Relaxed structures: P63cm YInO3(10-10) on F-43m CdSe(100)

1 cell of YInO3(10-10) on 4 of CdSe(100), with [1-210] along [001]; the film is strained by −0.3% and −2.6% in the plane and +1.6% along its normal. The learned potential PET-MAD placed the film on the substrate, for up to three pairs of terminations. DFT then relaxed up to 6 Å on each side of the interface, with the rest of the substrate held and the rest of the film rigid, and the same atoms of each slab alone.

The interface (32 Cd, 24 In, 72 O, 32 Se and 24 Y atoms), relaxed in r2SCAN+rVV10:
184
Lattice="4.3211 4.3211 0 -8.6421 8.6421 0 0 0 57.6" pbc="T T F"
Cd 4.313 4.314 6.557
Cd -0.008 8.635 6.557
Se -1.884 4.318 6.675
Se 1.869 4.32 6.675
Se -6.206 8.639 6.675
Se -2.452 8.641 6.675
Cd 2.156 2.158 8.231
Cd -2.165 6.479 8.231
Cd 2.156 6.48 8.234
Cd -2.165 10.801 8.234
Se -0.004 2.148 9.782
Se -4.325 6.469 9.782
Se -0.006 6.495 9.782
Se -4.327 10.816 9.782
Cd 0 0 11.299
Cd -4.321 4.321 11.299
Cd 0 4.321 11.299
Cd -4.321 8.642 11.299
Se -2.16 4.321 12.826
Se 2.16 4.321 12.826
Se -6.482 8.642 12.826
Se -2.161 8.642 12.826
Cd -2.16 2.16 14.354
Cd 2.16 2.16 14.354
Cd -6.482 6.482 14.354
Cd -2.16 6.482 14.354
Se 0 2.16 15.882
Se -4.321 6.482 15.882
Se 0 6.482 15.882
Se -4.321 10.803 15.882
Cd 0 0 17.41
Cd -4.321 4.321 17.41
Cd 0 4.321 17.41
Cd -4.321 8.642 17.41
Se -2.16 4.321 18.937
Se 2.16 4.321 18.937
Se -6.482 8.642 18.937
Se -2.161 8.642 18.937
Cd -2.16 2.16 20.465
Cd 2.161 2.161 20.465
Cd -6.482 6.482 20.465
Cd -2.16 6.482 20.465
Se 0 2.16 21.993
Se -4.321 6.482 21.993
Se 0 6.482 21.993
Se -4.321 10.803 21.993
Cd 0 0 23.52
Cd -4.321 4.321 23.52
Cd 0 4.321 23.52
Cd -4.321 8.642 23.52
Se 2.162 4.318 25.039
Se -2.161 8.631 24.967
Se -2.155 4.258 25.083
Se -6.488 8.72 25.068
Cd -2.239 10.774 26.449
Cd -2.175 6.515 26.482
Cd 2.146 6.385 26.64
Cd 2.047 2.257 26.673
Se -4.357 6.436 27.992
Se -0.07 6.571 28.033
Se -4.298 10.857 27.999
Se -0.008 2.071 28.373
Cd -1.187 4.391 29.048
Cd -5.362 8.594 29.073
O -2.811 4.41 30.496
In 1.345 2.971 30.646
In -4.533 5.719 30.568
O -5.944 9.99 30.626
O 3.093 4.077 30.809
O -6.037 7.188 30.832
O -1.286 8.296 30.794
Y 0.406 6.783 30.934
Y -3.949 11.113 30.917
O 0.029 4.557 30.989
O -2.286 2.359 32.433
O -3.833 9.441 32.397
O 0.853 2.042 32.528
In 3.456 5.144 32.52
O -3.577 6.239 32.457
In -2.349 7.973 32.519
Y -1.694 4.54 32.589
Y -6.03 8.844 32.597
O -0.768 6.572 32.823
O -3.734 12.229 32.816
In 1.314 2.95 34.377
O -3.075 4.253 34.403
O -0.29 4.269 34.424
O 2.51 4.707 34.383
In -4.453 5.812 34.361
Y 0.784 6.363 34.444
O -5.754 7.423 34.421
O -1.901 8.942 34.38
O -5.742 10.221 34.403
Y -3.537 10.678 34.441
O -0.737 6.595 36.082
O -3.764 12.209 36.081
O 0.86 2.021 36.241
Y -1.711 4.53 36.238
In 3.469 5.107 36.235
O -3.521 6.281 36.241
In -2.292 7.988 36.242
Y -6.024 8.861 36.24
O -2.262 2.295 36.402
O -3.809 9.392 36.406
O -0.101 4.457 37.917
O -5.971 7.231 37.916
In 1.308 2.946 38.081
O 3.022 4.181 38.076
In -4.452 5.829 38.079
Y 0.449 6.69 38.08
O -1.36 8.442 38.08
Y -3.864 11.022 38.08
O -2.897 4.434 38.237
O -5.925 10.048 38.239
O 0.344 2.519 39.92
Y -1.383 4.203 39.92
In 3.468 5.1 39.92
O -0.919 6.408 39.922
O 1.866 6.423 39.921
O -4.037 6.781 39.922
In -2.291 7.982 39.922
O -7.9 8.068 39.922
Y -5.706 8.522 39.922
O -3.618 9.578 39.923
O -2.897 4.434 41.605
O -5.925 10.049 41.604
In 1.308 2.946 41.758
O 3.021 4.182 41.764
In -4.452 5.828 41.765
Y 0.449 6.69 41.762
O -1.36 8.442 41.764
Y -3.864 11.022 41.764
O -0.102 4.455 41.925
O -5.97 7.231 41.93
O -2.262 2.296 43.44
O -3.81 9.392 43.439
O 0.861 2.02 43.6
Y -1.712 4.53 43.603
In 3.469 5.107 43.605
O -3.52 6.281 43.603
In -2.292 7.989 43.603
Y -6.024 8.861 43.603
O -0.736 6.595 43.761
O -3.764 12.209 43.762
In 1.308 2.939 45.444
O -3.079 4.247 45.445
O -0.294 4.263 45.445
O 2.505 4.68 45.443
In -4.451 5.822 45.446
Y 0.778 6.364 45.444
O -5.779 7.417 45.447
O -1.876 8.941 45.446
O -5.74 10.229 45.446
Y -3.545 10.682 45.445
O -0.741 6.576 47.115
O -3.761 12.197 47.117
Y -1.723 4.528 47.249
Y -6.033 8.859 47.248
O 0.885 2.038 47.316
In 3.488 5.115 47.275
O -3.55 6.249 47.32
In -2.305 7.964 47.279
O -2.26 2.295 47.449
O -3.802 9.396 47.452
O -0.088 4.487 48.921
O -5.995 7.224 48.923
O 3.104 4.15 49.113
O -1.337 8.351 49.115
In 1.373 2.98 49.168
In -4.49 5.761 49.172
Y 0.462 6.684 49.177
Y -3.87 10.995 49.176
O -2.871 4.403 49.274
O -5.91 10.005 49.272
Y -1.28 4.159 50.751
O 2.036 6.432 50.839
Y -5.667 8.416 50.752
O -3.62 9.419 50.839
In -0.64 0.928 50.871
In -2.435 7.775 50.873
O 0.46 2.721 51.01
O -1.04 6.328 51.042
O -4.228 6.675 51.015
O -7.836 8.176 51.043

The strained slab of P63cm YInO3(10-10) alone (24 In, 72 O and 24 Y atoms), relaxed in r2SCAN+rVV10:
120
Lattice="4.3211 4.3211 0 -8.6421 8.6421 0 0 0 33.6" pbc="T T F"
O -3.004 4.445 6.59
O -5.941 10.149 6.591
O 3.238 4.236 6.658
O -1.413 8.23 6.661
In 1.461 3.118 6.781
In -4.615 5.686 6.782
O 0.058 4.557 6.876
Y 0.364 6.766 6.903
O -6.053 7.09 6.876
Y -3.941 11.101 6.904
O -2.307 2.35 8.373
O -3.846 9.453 8.376
In -0.836 0.865 8.481
Y -1.718 4.532 8.5
In -2.362 7.982 8.485
Y -6.028 8.863 8.501
O 0.861 2.073 8.554
O -3.57 6.283 8.555
O -0.764 6.578 8.76
O -3.753 12.23 8.761
O 2.527 4.729 10.34
O -1.909 8.937 10.348
In 1.328 2.972 10.39
O -3.075 4.246 10.371
O -0.289 4.282 10.393
In -4.471 5.815 10.39
Y 0.78 6.369 10.411
O -5.778 7.434 10.393
O -5.742 10.223 10.372
Y -3.544 10.687 10.414
O -0.737 6.597 12.06
O -3.765 12.212 12.059
O 0.86 2.024 12.219
Y -1.712 4.532 12.216
In 3.468 5.109 12.213
O -3.521 6.284 12.219
In -2.292 7.991 12.22
Y -6.025 8.864 12.218
O -2.262 2.297 12.38
O -3.809 9.395 12.384
O -0.102 4.459 13.895
O -5.971 7.233 13.893
In 1.308 2.949 14.059
O 3.021 4.183 14.054
In -4.453 5.831 14.057
Y 0.448 6.693 14.058
O -1.36 8.444 14.058
Y -3.864 11.024 14.058
O -2.897 4.437 14.215
O -5.925 10.051 14.217
O 0.344 2.522 15.898
Y -1.383 4.206 15.898
In 3.468 5.102 15.898
O -0.919 6.41 15.9
O 1.866 6.426 15.899
O -4.037 6.783 15.9
In -2.291 7.985 15.9
O -7.901 8.071 15.9
Y -5.706 8.524 15.899
O -3.618 9.58 15.901
O -2.898 4.437 17.583
O -5.925 10.051 17.582
In 1.308 2.949 17.736
O 3.02 4.184 17.742
In -4.453 5.83 17.743
Y 0.449 6.693 17.74
O -1.361 8.444 17.742
Y -3.864 11.024 17.742
O -0.102 4.458 17.903
O -5.97 7.234 17.908
O -2.262 2.299 19.418
O -3.811 9.394 19.417
O 0.861 2.023 19.578
Y -1.712 4.532 19.581
In 3.468 5.109 19.583
O -3.521 6.284 19.581
In -2.292 7.992 19.581
Y -6.025 8.864 19.581
O -0.737 6.598 19.739
O -3.765 12.211 19.74
In 1.307 2.942 21.422
O -3.08 4.25 21.423
O -0.295 4.265 21.422
O 2.504 4.682 21.421
In -4.452 5.824 21.424
Y 0.777 6.366 21.422
O -5.779 7.42 21.424
O -1.877 8.944 21.424
O -5.74 10.231 21.424
Y -3.545 10.685 21.423
O -0.741 6.578 23.093
O -3.761 12.2 23.095
Y -1.723 4.531 23.227
Y -6.033 8.862 23.226
O 0.885 2.04 23.294
In 3.488 5.117 23.253
O -3.55 6.252 23.298
In -2.305 7.966 23.257
O -2.26 2.298 23.427
O -3.803 9.398 23.43
O -0.088 4.49 24.899
O -5.995 7.227 24.901
In 1.372 2.982 25.145
O 3.103 4.152 25.091
In -4.49 5.763 25.15
O -1.337 8.353 25.093
Y 0.461 6.687 25.155
Y -3.871 10.998 25.154
O -2.871 4.405 25.252
O -5.911 10.007 25.25
Y -1.281 4.162 26.729
Y -5.667 8.418 26.73
In -0.64 0.93 26.849
O 2.035 6.435 26.817
O -3.621 9.422 26.817
In -2.435 7.777 26.851
O 0.46 2.724 26.988
O -1.04 6.331 27.02
O -4.228 6.677 26.993
O -7.837 8.178 27.021

The interface (32 Cd, 24 In, 72 O, 32 Se and 24 Y atoms), relaxed in r2SCAN+rVV10:
184
Lattice="4.3211 4.3211 0 -8.6421 8.6421 0 0 0 57.6" pbc="T T F"
Cd 4.313 4.314 6.538
Cd -0.008 8.635 6.538
Se -1.884 4.318 6.656
Se 1.869 4.32 6.656
Se -6.206 8.639 6.656
Se -2.452 8.641 6.656
Cd 2.156 2.158 8.212
Cd -2.165 6.479 8.212
Cd 2.156 6.48 8.215
Cd -2.165 10.801 8.215
Se -0.004 2.148 9.763
Se -4.325 6.469 9.763
Se -0.006 6.495 9.763
Se -4.327 10.816 9.763
Cd 0 0 11.28
Cd -4.321 4.321 11.28
Cd 0 4.321 11.28
Cd -4.321 8.642 11.28
Se -2.16 4.321 12.807
Se 2.16 4.321 12.807
Se -6.482 8.642 12.807
Se -2.161 8.642 12.807
Cd -2.16 2.16 14.335
Cd 2.16 2.16 14.335
Cd -6.482 6.482 14.335
Cd -2.16 6.482 14.335
Se 0 2.16 15.863
Se -4.321 6.482 15.863
Se 0 6.482 15.863
Se -4.321 10.803 15.863
Cd 0 0 17.39
Cd -4.321 4.321 17.39
Cd 0 4.321 17.39
Cd -4.321 8.642 17.39
Se -2.16 4.321 18.918
Se 2.16 4.321 18.918
Se -6.482 8.642 18.918
Se -2.161 8.642 18.918
Cd -2.16 2.16 20.446
Cd 2.161 2.161 20.446
Cd -6.482 6.482 20.446
Cd -2.16 6.482 20.446
Se 0 2.16 21.974
Se -4.321 6.482 21.974
Se 0 6.482 21.974
Se -4.321 10.803 21.974
Cd 0 0 23.501
Cd -4.321 4.321 23.501
Cd 0 4.321 23.501
Cd -4.321 8.642 23.501
Se 2.159 4.338 24.947
Se -2.159 8.647 25.019
Se -2.171 4.352 25.065
Se -6.468 8.557 25.053
Cd 2.173 2.182 26.402
Cd 2.099 6.42 26.521
Cd -2.312 6.556 26.602
Cd -2.186 10.694 26.647
Se 0.034 2.166 27.968
Se -0.036 6.566 27.994
Se -4.397 11.013 27.997
Se -4.324 6.451 28.359
Cd -5.502 8.806 29.009
Cd -1.058 4.349 29.056
In -0.141 1.434 30.528
O -1.718 2.876 30.629
In -2.898 7.306 30.62
O -7.035 8.814 30.616
O 3.113 4.017 30.796
O -1.602 5.668 30.79
O -1.155 8.419 30.805
O -4.163 8.962 30.797
Y 0.418 6.847 30.914
Y -3.876 11.153 30.921
O 0.354 2.392 32.426
O 0.689 5.239 32.395
O -2.318 10.902 32.431
In 2.069 3.641 32.516
In -5.085 5.143 32.517
O -3.848 6.844 32.505
Y -1.335 4.217 32.556
Y -5.606 8.579 32.564
O -3.531 3.721 32.79
O -5.122 10.779 32.789
O -1.384 5.842 34.225
O -7.25 8.636 34.221
In -0.028 1.484 34.334
O 2.555 4.588 34.361
Y 0.836 6.393 34.416
In -2.896 7.255 34.351
O -1.687 8.992 34.37
Y -3.481 10.73 34.423
O -1.404 3.042 34.548
O -4.449 8.655 34.55
O 0.931 1.915 36.218
In 2.133 3.661 36.217
Y -1.646 4.569 36.215
O 0.558 5.033 36.217
In -5.071 5.099 36.215
O -3.33 6.296 36.215
O -6.424 6.694 36.217
O 0.574 7.818 36.216
Y -5.97 8.888 36.217
O -4.914 10.976 36.218
O -1.415 3.055 37.901
O -4.443 8.669 37.9
In -0.022 1.499 38.061
O 2.592 4.591 38.059
Y 0.841 6.401 38.057
In -2.903 7.26 38.054
O -1.668 8.972 38.059
Y -3.47 10.73 38.059
O -1.394 5.85 38.221
O -7.26 8.624 38.225
O -3.554 3.69 39.735
O -5.1 10.784 39.734
O 0.431 2.431 39.899
In 2.139 3.66 39.898
Y -1.32 4.24 39.899
In -5.064 5.099 39.9
O -3.829 6.813 39.895
Y -5.63 8.569 39.898
O 0.745 5.215 40.056
O -2.283 10.829 40.057
In -0.028 1.5 41.741
O -1.603 2.872 41.74
O 3.091 4.076 41.741
O -1.587 5.657 41.74
Y 0.514 6.73 41.739
In -2.91 7.259 41.739
O -1.17 8.457 41.739
O -7.075 8.815 41.742
O -4.263 8.854 41.741
Y -3.809 11.049 41.74
O 0.745 5.215 43.424
O -2.283 10.829 43.423
O 0.431 2.431 43.583
In 2.139 3.66 43.584
Y -1.32 4.24 43.581
In -5.064 5.099 43.577
O -3.829 6.812 43.583
Y -5.631 8.57 43.582
O -3.555 3.69 43.744
O -5.1 10.785 43.749
O -1.393 5.85 45.259
O -7.261 8.623 45.258
In -0.021 1.5 45.422
O 2.592 4.592 45.422
Y 0.841 6.4 45.422
In -2.903 7.26 45.424
O -1.669 8.973 45.419
Y -3.47 10.73 45.422
O -1.415 3.055 45.579
O -4.444 8.669 45.581
In 2.121 3.644 47.249
Y -1.647 4.576 47.227
In -5.044 5.12 47.246
Y -5.971 8.893 47.227
O 0.922 1.887 47.292
O 0.554 5.038 47.269
O -3.288 6.322 47.295
O -6.434 6.691 47.27
O 0.588 7.827 47.252
O -4.905 10.978 47.254
O -1.434 3.032 48.883
O -4.43 8.679 48.884
O 2.587 4.549 49.082
Y 0.843 6.391 49.14
O -1.625 8.978 49.081
Y -3.467 10.724 49.141
In -0.033 1.431 49.154
In -2.829 7.278 49.156
O -1.345 5.808 49.272
O -7.204 8.59 49.272
Y -1.246 4.149 50.739
Y -5.546 8.491 50.74
O -3.456 3.846 50.787
O -5.241 10.703 50.787
In 1.991 3.49 50.857
In -4.886 5.256 50.855
O 0.21 2.364 50.988
O -3.762 7.038 50.99
O 0.758 5.098 51.06
O -2.175 10.808 51.061

The strained slab of P63cm YInO3(10-10) alone (24 In, 72 O and 24 Y atoms), relaxed in r2SCAN+rVV10:
120
Lattice="4.3211 4.3211 0 -8.6421 8.6421 0 0 0 33.6" pbc="T T F"
O -1.692 2.761 6.597
O 2.994 3.905 6.62
O -0.985 8.569 6.62
O -4.161 8.934 6.598
In -0.233 1.373 6.747
In -2.774 7.475 6.747
O -1.581 5.831 6.796
O -7.231 8.823 6.798
Y 0.465 6.837 6.874
Y -3.915 11.098 6.876
Y -1.334 4.262 8.447
O 0.707 5.251 8.353
Y -5.661 8.576 8.45
O -2.331 10.856 8.356
O 0.333 2.463 8.505
In 2.067 3.631 8.454
In -5.033 5.174 8.455
O -3.864 6.908 8.505
O -3.528 3.713 8.709
O -5.112 10.77 8.71
O -1.395 5.859 10.176
O -7.259 8.638 10.176
In -0.049 1.494 10.342
O 2.553 4.573 10.305
In -2.897 7.288 10.343
O -1.657 9.009 10.305
Y 0.833 6.4 10.374
Y -3.479 10.733 10.377
O -1.439 3.058 10.51
O -4.457 8.683 10.51
O 0.929 1.922 12.179
In 2.13 3.668 12.178
Y -1.649 4.576 12.177
O 0.556 5.04 12.178
In -5.073 5.106 12.176
O -3.333 6.303 12.176
O -6.426 6.7 12.178
O 0.571 7.825 12.177
Y -5.972 8.895 12.178
O -4.917 10.983 12.179
O -1.418 3.061 13.862
O -4.445 8.676 13.861
In -0.024 1.506 14.022
O 2.59 4.598 14.021
Y 0.838 6.408 14.018
In -2.906 7.267 14.015
O -1.67 8.979 14.02
Y -3.472 10.737 14.02
O -1.396 5.857 14.182
O -7.263 8.631 14.186
O -3.556 3.697 15.697
O -5.103 10.79 15.695
O 0.429 2.438 15.86
In 2.137 3.667 15.859
Y -1.322 4.247 15.86
In -5.066 5.106 15.861
O -3.832 6.82 15.856
Y -5.633 8.576 15.86
O 0.743 5.222 16.017
O -2.285 10.836 16.019
In -0.03 1.507 17.702
O -1.605 2.879 17.702
O 3.089 4.082 17.702
O -1.589 5.664 17.701
Y 0.512 6.737 17.7
In -2.913 7.266 17.7
O -1.172 8.463 17.7
O -7.077 8.822 17.703
O -4.266 8.861 17.702
Y -3.812 11.056 17.701
O 0.743 5.222 19.385
O -2.285 10.836 19.384
O 0.429 2.438 19.544
In 2.136 3.667 19.545
Y -1.322 4.247 19.542
In -5.066 5.106 19.538
O -3.831 6.819 19.544
Y -5.633 8.576 19.544
O -3.557 3.697 19.705
O -5.102 10.792 19.71
O -1.395 5.857 21.22
O -7.263 8.63 21.219
In -0.024 1.506 21.383
O 2.59 4.599 21.383
Y 0.838 6.407 21.383
In -2.905 7.267 21.385
O -1.671 8.98 21.38
Y -3.472 10.737 21.383
O -1.417 3.062 21.541
O -4.446 8.676 21.542
In 2.119 3.651 23.21
Y -1.649 4.583 23.188
O 0.551 5.045 23.231
In -5.046 5.127 23.208
O -6.436 6.698 23.231
O 0.585 7.833 23.213
Y -5.974 8.9 23.188
O -4.907 10.985 23.215
O 0.919 1.894 23.253
O -3.291 6.329 23.257
O -1.436 3.039 24.844
O -4.432 8.686 24.845
O 2.585 4.556 25.043
O -1.628 8.985 25.042
In -0.036 1.438 25.116
Y 0.841 6.398 25.101
In -2.831 7.285 25.117
Y -3.469 10.731 25.102
O -1.347 5.815 25.233
O -7.206 8.597 25.233
O -3.459 3.853 26.748
Y -1.248 4.156 26.7
Y -5.549 8.498 26.701
O -5.243 10.71 26.748
In 1.988 3.496 26.818
In -4.888 5.263 26.816
O 0.208 2.371 26.949
O 0.755 5.105 27.021
O -3.764 7.045 26.951
O -2.178 10.815 27.022

The interface (32 Cd, 24 In, 72 O, 32 Se and 24 Y atoms), relaxed in r2SCAN+rVV10:
184
Lattice="4.3211 4.3211 0 -8.6421 8.6421 0 0 0 57.6" pbc="T T F"
Cd 4.313 4.314 6.536
Cd -0.008 8.635 6.536
Se -1.884 4.318 6.654
Se 1.869 4.32 6.654
Se -6.206 8.639 6.654
Se -2.452 8.641 6.654
Cd 2.156 2.158 8.21
Cd -2.165 6.479 8.21
Cd 2.156 6.48 8.214
Cd -2.165 10.801 8.214
Se -0.004 2.148 9.761
Se -4.325 6.469 9.761
Se -0.006 6.495 9.762
Se -4.327 10.816 9.762
Cd 0 0 11.278
Cd -4.321 4.321 11.278
Cd 0 4.321 11.278
Cd -4.321 8.642 11.278
Se -2.16 4.321 12.806
Se 2.16 4.321 12.806
Se -6.482 8.642 12.806
Se -2.161 8.642 12.806
Cd -2.16 2.16 14.334
Cd 2.16 2.16 14.334
Cd -6.482 6.482 14.334
Cd -2.16 6.482 14.334
Se 0 2.16 15.861
Se -4.321 6.482 15.861
Se 0 6.482 15.861
Se -4.321 10.803 15.861
Cd 0 0 17.389
Cd -4.321 4.321 17.389
Cd 0 4.321 17.389
Cd -4.321 8.642 17.389
Se -2.16 4.321 18.917
Se 2.16 4.321 18.917
Se -6.482 8.642 18.917
Se -2.161 8.642 18.917
Cd -2.16 2.16 20.444
Cd 2.161 2.161 20.444
Cd -6.482 6.482 20.444
Cd -2.16 6.482 20.444
Se 0 2.16 21.972
Se -4.321 6.482 21.972
Se 0 6.482 21.972
Se -4.321 10.803 21.972
Cd 0 0 23.5
Cd -4.321 4.321 23.5
Cd 0 4.321 23.5
Cd -4.321 8.642 23.5
Se -2.159 4.3 24.945
Se -6.481 8.64 25.018
Se -2.174 8.742 25.05
Se 2.171 4.299 25.065
Cd -2.173 6.467 26.38
Cd -2.109 2.228 26.536
Cd -6.32 10.735 26.594
Cd -6.451 6.601 26.656
Se 0.043 2.069 27.985
Se -4.231 6.279 27.991
Se -0.053 6.475 27.965
Se -4.317 10.851 28.362
Cd 1.048 4.28 29.049
Cd -3.129 8.492 29.005
In 0.128 7.187 30.531
O 1.713 5.751 30.595
O -1.597 8.495 30.628
In -5.733 9.991 30.63
O 1.568 2.956 30.81
O -3.093 4.577 30.796
O -4.475 8.329 30.773
O -7.451 8.845 30.804
Y -0.426 1.765 30.903
Y -4.737 6.138 30.91
O -0.317 6.174 32.43
O -0.699 3.299 32.538
In -2.035 4.919 32.519
O -4.722 10.404 32.512
In -3.474 12.104 32.52
Y 1.343 4.415 32.564
O -6.218 6.385 32.564
O -3.416 6.524 32.648
Y -3.027 8.698 32.566
O 3.515 4.814 32.656
O 1.55 2.87 34.236
O -1.462 8.479 34.227
In 0.079 7.08 34.339
Y -0.499 1.894 34.422
O -2.979 4.453 34.374
Y -4.806 6.218 34.426
O -7.363 8.71 34.382
In -5.674 9.973 34.358
O 1.58 5.67 34.554
O -4.266 8.455 34.553
O -0.566 3.503 36.058
O -2.113 10.597 36.057
Y 1.668 4.053 36.221
In -2.076 4.913 36.222
O -0.842 6.626 36.217
Y -2.643 8.383 36.221
O -5.223 10.887 36.221
In -3.515 12.116 36.22
O -0.588 0.708 36.378
O -3.617 6.322 36.38
Y -0.819 2.222 38.061
O 1.385 2.686 38.063
O -2.504 3.949 38.061
O 1.401 5.471 38.062
Y -5.143 6.541 38.063
In 0.077 7.073 38.061
O -6.884 8.21 38.064
O -4.087 8.629 38.064
O -1.276 8.668 38.063
In -5.683 9.956 38.063
O -0.589 0.708 39.746
O -3.616 6.322 39.745
Y 1.667 4.054 39.903
In -2.077 4.913 39.899
O -0.841 6.625 39.905
Y -2.643 8.383 39.905
O -5.223 10.886 39.905
In -3.516 12.116 39.906
O -0.567 3.503 40.066
O -2.112 10.598 40.071
O 1.594 5.664 41.581
O -4.274 8.437 41.58
Y -0.493 1.893 41.744
O -3.003 4.466 41.741
Y -4.804 6.222 41.744
In 0.084 7.073 41.746
O -7.384 8.726 41.744
In -5.676 9.955 41.744
O 1.572 2.868 41.902
O -1.456 8.482 41.903
O -0.76 3.31 43.586
Y 1.341 4.383 43.585
O 3.545 4.846 43.586
In -2.083 4.912 43.585
O -0.343 6.109 43.584
O -6.248 6.468 43.588
O -3.436 6.507 43.587
Y -2.983 8.702 43.586
O -4.724 10.371 43.587
In -3.522 12.116 43.587
O 1.572 2.868 45.27
O -1.456 8.482 45.269
Y -0.493 1.893 45.426
O -3.002 4.465 45.429
Y -4.804 6.223 45.428
In 0.084 7.073 45.423
O -7.384 8.726 45.429
In -5.677 9.955 45.43
O 1.593 5.664 45.59
O -4.273 8.438 45.594
O -0.561 3.5 47.09
O -2.097 10.606 47.089
Y 1.656 4.05 47.227
Y -2.644 8.392 47.225
In -2.058 4.925 47.259
O -0.808 6.634 47.293
O -5.23 10.852 47.295
In -3.522 12.102 47.259
O -0.603 0.696 47.428
O -3.614 6.328 47.429
O 1.34 2.674 49.033
O -1.27 8.706 49.031
O -2.46 3.959 49.097
O 1.435 5.457 49.128
O -6.876 8.183 49.097
O -4.053 8.611 49.129
Y -0.828 2.208 49.152
Y -5.124 6.553 49.154
In 0.127 7.107 49.153
In -5.705 9.918 49.156
O -0.605 0.628 50.801
Y 1.675 3.94 50.75
O -3.547 6.33 50.806
Y -2.536 8.371 50.75
In -1.926 5.107 50.851
In -3.704 11.971 50.851
O -0.794 6.876 50.999
O -5.471 10.839 51.002
O -0.485 3.715 51.064
O -2.309 10.533 51.063

The strained slab of P63cm YInO3(10-10) alone (24 In, 72 O and 24 Y atoms), relaxed in r2SCAN+rVV10:
120
Lattice="4.3211 4.3211 0 -8.6421 8.6421 0 0 0 33.6" pbc="T T F"
O -2.968 4.704 6.631
O 1.68 5.871 6.575
O -4.468 8.364 6.577
O -7.622 8.69 6.632
O 1.554 2.79 6.838
In 0.23 7.259 6.767
O -1.389 8.49 6.839
In -5.856 9.814 6.769
Y -0.483 1.781 6.878
Y -4.701 6.207 6.88
O -0.725 3.294 8.503
Y 1.337 4.364 8.473
In -2.032 4.947 8.47
O -0.295 6.118 8.524
O -6.213 6.448 8.504
Y -2.963 8.707 8.474
O -4.717 10.339 8.526
In -3.545 12.076 8.47
O 3.5 4.831 8.598
O -3.43 6.544 8.6
O 1.556 2.858 10.201
O -1.455 8.487 10.201
O -2.97 4.474 10.328
O -7.393 8.69 10.329
Y -0.508 1.893 10.397
Y -4.812 6.232 10.399
In 0.105 7.085 10.362
In -5.683 9.939 10.364
O 1.602 5.66 10.54
O -4.259 8.441 10.541
O -0.566 3.501 12.034
O -2.113 10.595 12.032
Y 1.668 4.051 12.197
In -2.076 4.91 12.198
O -0.842 6.624 12.193
Y -2.643 8.38 12.197
O -5.223 10.884 12.197
In -3.515 12.113 12.196
O -0.588 0.705 12.354
O -3.617 6.319 12.356
Y -0.819 2.22 14.037
O 1.385 2.683 14.039
O -2.503 3.947 14.037
O 1.401 5.468 14.038
Y -5.143 6.539 14.038
In 0.077 7.07 14.037
O -6.884 8.208 14.039
O -4.087 8.626 14.04
O -1.276 8.665 14.039
In -5.683 9.954 14.039
O -0.589 0.705 15.722
O -3.616 6.319 15.721
Y 1.667 4.051 15.879
In -2.076 4.91 15.875
O -0.841 6.623 15.881
Y -2.643 8.381 15.881
O -5.223 10.884 15.881
In -3.516 12.113 15.882
O -0.567 3.501 16.042
O -2.112 10.596 16.047
O 1.594 5.662 17.557
O -4.273 8.434 17.556
Y -0.493 1.89 17.72
O -3.003 4.463 17.717
Y -4.804 6.22 17.72
In 0.084 7.071 17.722
O -7.384 8.724 17.72
In -5.676 9.953 17.72
O 1.572 2.866 17.878
O -1.456 8.48 17.879
O -0.76 3.308 19.561
Y 1.341 4.38 19.561
O 3.545 4.844 19.562
In -2.083 4.91 19.561
O -0.343 6.107 19.56
O -6.248 6.466 19.564
O -3.436 6.505 19.563
Y -2.983 8.699 19.562
O -4.724 10.368 19.563
In -3.522 12.114 19.563
O 1.572 2.866 21.246
O -1.456 8.48 21.245
Y -0.493 1.891 21.402
O -3.002 4.462 21.405
Y -4.804 6.22 21.404
In 0.084 7.071 21.399
O -7.384 8.724 21.405
In -5.677 9.953 21.406
O 1.593 5.661 21.566
O -4.273 8.435 21.57
O -0.561 3.498 23.066
O -2.097 10.603 23.065
Y 1.656 4.048 23.203
In -2.058 4.922 23.235
Y -2.644 8.389 23.201
In -3.522 12.099 23.235
O -0.808 6.632 23.269
O -5.23 10.849 23.271
O -0.603 0.694 23.404
O -3.614 6.326 23.405
O 1.34 2.672 25.009
O -1.27 8.704 25.007
Y -0.828 2.206 25.128
O -2.459 3.956 25.073
O 1.435 5.454 25.104
Y -5.124 6.551 25.13
In 0.127 7.105 25.129
O -6.876 8.181 25.073
O -4.053 8.608 25.105
In -5.704 9.915 25.132
Y 1.675 3.938 26.726
Y -2.536 8.369 26.726
O -0.605 0.625 26.777
In -1.925 5.105 26.827
O -3.547 6.328 26.782
In -3.703 11.968 26.827
O -0.485 3.713 27.04
O -0.794 6.874 26.975
O -2.309 10.53 27.039
O -5.471 10.837 26.978
